Relaxed surfaces of AgGeSiP3 (Cm)

Miller indices refer to the conventional cell with roughly a = 12.8 Å, b = 3.8 Å, c = 5.6 Å, beta = 115.8°. A slab's termination, or an adsorbate's site, needn't be the most stable one. Unless it was free, the lattice is the bulk crystal's, which may come from another functional.

A (11-1) slab (5 Ag, 5 Ge, 15 P and 5 Si atoms), relaxed in r2SCAN with the first 6 atoms held:
30
Lattice="6.642 0 0 -3.232 5.8235 0 0 0 27.6976" pbc="T T F"
P -1.127 5.45 13.439
P 5.231 1.601 13.495
P 2.013 3.331 13.592
Ag 3.192 5.415 14.249
Si 3.097 1.545 14.254
Ge -0.165 3.459 14.259
P 0.098 4.458 7.042
P 3.868 2.395 7.068
Ag 1.463 2.483 7.518
Ge 4.434 0.4 8.092
P 0.297 0.363 8.224
Si -1.79 4.093 8.16
P 0.855 1.327 10.217
P 4.493 3.673 10.393
P 0.971 5.646 10.398
Ag 2.067 3.481 11.041
Ge 5.362 1.655 11.177
Si -1.125 5.504 11.175
P 3.091 1.462 16.535
P -0.311 3.386 16.644
P 3.109 5.242 16.697
Si 4.139 3.362 17.295
Ge 0.895 5.327 17.379
Ag 0.798 1.359 17.832
P 4.085 3.356 19.534
Si -1.728 5.454 19.681
P 0.524 5.481 19.689
Ag 1.679 3.339 20.007
P 0.485 1.313 20.535
Ge 4.748 1.476 20.995

A (001) slab (6 Ag, 6 Ge, 18 P and 6 Si atoms), relaxed in r2SCAN with the first 12 atoms held:
36
Lattice="6.642 0 0 -2.1212 7.2011 0 0 0 28.0587" pbc="T T F"
P 2.457 2.68 12.245
P 1.397 6.281 12.245
Ge 4.635 3.322 12.468
Ge 3.575 6.922 12.468
P 5.881 1.732 13.696
P 4.821 5.333 13.696
Si 1.374 2.361 14.123
Si 0.313 5.962 14.123
P 2.366 0.697 15.378
P 1.306 4.298 15.378
Ag 4.689 1.381 15.813
Ag 3.629 4.982 15.813
Ge 1.366 6.359 7.059
P 0.324 1.302 7.237
P -1.19 6.311 7.221
Ge 2.428 2.551 7.449
P 2.301 4.653 8.624
P 3.564 0.934 8.716
Si 4.434 5.337 9.039
Si 5.65 1.568 9.108
P -1.062 3.63 10.226
P -2.106 7.18 10.397
Ag 2.328 0.684 10.821
Ag 1.238 4.277 10.814
P 4.75 3.356 17.303
P 3.692 6.957 17.297
Ge 1.374 0.405 17.494
Ge 0.311 4.004 17.494
P 1.613 2.431 18.685
P 0.552 6.031 18.683
Si 3.732 3.055 19.308
Si 2.671 6.656 19.305
Ag -0.037 1.941 20.334
Ag -1.099 5.549 20.333
P 4.328 1.273 20.646
P 3.268 4.877 20.645

A (11-2) slab (5 Ag, 5 Ge, 15 P and 5 Si atoms), relaxed in r2SCAN with the first 12 atoms held:
30
Lattice="6.642 0 0 -2.1714 8.2354 0 0 0 25.2476" pbc="T T F"
P 4.454 5.43 10.667
Si -1.196 7.514 10.695
Ag 2.131 5.704 11.43
P 0.953 3.527 11.612
P 4.171 1.89 12.178
Ge 5.417 3.898 12.18
P 1.044 0.04 12.873
Si 2.036 2.125 12.9
Ag 5.363 0.315 13.636
P 2.013 6.373 13.817
P 5.231 4.735 14.383
Ge -0.165 6.744 14.386
P 0.041 4.595 7.488
P 3.569 6.709 7.717
P 3.622 2.812 8.201
Ge 1.385 6.165 8.358
Si 4.698 4.787 8.546
P 6.396 0.261 9.023
Ag 1.414 3.34 9.201
Ge 4.345 1.324 9.842
P 0.963 7.526 10.115
P 2.164 2.814 15.064
Si 3.067 4.908 15.11
Ag -0.238 2.929 15.534
P 5.084 1.076 16.341
P -0.483 7.681 16.507
Si 3.941 7.502 16.734
Ge 2.82 1.545 17.017
P 3.379 5.429 17.29
Ag 1.082 6.12 17.393

A (010) slab (6 Ag, 6 Ge, 18 P and 6 Si atoms), relaxed in r2SCAN:
36
Lattice="5.6083 0 0 0.0433 11.4633 0 0 0 23.7838" pbc="T T F"
P 4.625 5.755 6.549
P 4.023 2.067 7.086
P 4.104 9.239 7.06
Ag 5.287 11.393 7.531
Ge 5.29 3.876 7.619
Si 5.182 7.476 7.796
Ag 3.233 5.772 8.782
P 1.626 0.064 8.926
Si 2.877 1.9 8.978
Ge 2.874 9.565 8.97
P 1.538 3.817 9.093
P 1.407 7.607 9.175
Ag 0.053 0.012 10.864
P 4.178 2.015 10.881
P 4.296 9.432 10.896
Ge 0.094 3.854 10.998
P 4.437 5.793 10.987
Si 0.09 7.624 11.04
Si 2.873 1.892 12.744
P 1.611 0.061 12.797
Ge 2.92 9.586 12.786
P 1.47 3.7 12.888
Ag 2.879 5.743 12.92
P 1.396 7.747 12.903
P 4.19 1.876 14.609
P 4.364 9.549 14.691
Ge 0.049 3.833 14.814
Si 0.094 7.631 14.806
P 4.452 5.796 14.858
Ag 0.407 0.041 15.002
Si 2.357 1.745 15.988
Ge 2.508 9.607 16.165
Ag 2.462 5.661 16.253
P 1.278 3.507 16.724
P 1.241 7.799 16.698
P 1.8 0.024 17.235
